Relaxed point defects in TiV7C8 (Fm-3m)

Each is one defect in a periodic cell, named by the atoms that it adds and removes. Nearby atoms may have rearranged, and its site needn't be the most stable one. Unless it was free, the lattice is the bulk crystal's, which may come from another functional.

One interstitial H atom (C32HTi4V28), relaxed in r2SCAN with the lattice free:
65
Lattice="-0.0055 -0.0055 -8.3485 8.3485 -0.0055 0.0055 8.3485 -8.3595 -8.3485" pbc="T T T"
C 6.267 -6.277 -14.591
V 8.357 -6.285 -14.591
C 10.439 -6.285 -14.61
V 12.52 -6.284 -14.582
V 6.271 -6.272 -12.572
C 8.347 -6.307 -12.518
V 10.421 -6.285 -12.528
C 12.513 -6.259 -12.52
C 6.237 -4.196 -12.518
C 6.301 -6.243 -10.471
V 12.373 -6.225 -10.489
C 12.513 -4.194 -10.455
V 8.402 -6.272 -10.442
C 10.421 -6.277 -10.437
C 8.347 -4.196 -10.407
V 10.421 -4.186 -10.429
V 6.271 -4.142 -10.442
C 2.091 -2.099 -10.434
V 4.171 -2.126 -10.435
C 6.267 -2.123 -10.437
V 8.357 -2.123 -10.429
H 14.001 -6.897 -9.817
C 8.355 -6.253 -8.335
V 10.417 -6.279 -8.342
C 12.528 -6.306 -8.344
C 6.29 -4.188 -8.335
V 8.358 -4.186 -8.334
C 10.412 -4.19 -8.34
Ti 12.521 -4.202 -8.338
V 2.09 -2.1 -8.345
C 4.177 -2.076 -8.347
V 6.265 -2.126 -8.342
C 8.354 -2.131 -8.34
C 2.114 -0.013 -8.347
C 6.238 -0.016 -8.344
Ti 8.342 -0.022 -8.338
V 6.324 -6.219 -8.195
C 8.36 -4.184 -6.279
V 10.441 -4.187 -6.257
C 2.093 -2.097 -6.263
V 4.175 -2.1 -6.26
C 6.264 -2.099 -6.261
V 8.357 -2.103 -6.257
V 2.09 -0.015 -6.26
C 4.177 -0.013 -6.285
V 6.264 -4.181 -6.243
C 12.523 -4.19 -6.229
V 6.265 -0.018 -6.234
C 8.354 -0.02 -6.229
Ti 8.359 -4.185 -4.175
C 10.462 -4.184 -4.176
V 12.518 -4.186 -4.174
V 2.092 -2.098 -4.179
C 4.175 -2.126 -4.175
V 6.264 -2.117 -4.179
C 8.36 -2.081 -4.176
C 2.064 -0.015 -4.175
Ti 4.173 -0.017 -4.164
C 6.29 -0.025 -4.172
V 8.358 -0.026 -4.174
V 6.324 -0.165 -2.141
V 2.069 -0.013 -2.087
C 4.179 -0.011 -2.06
C 8.355 -0.025 -2.107
V 4.185 -0.005 -0.001
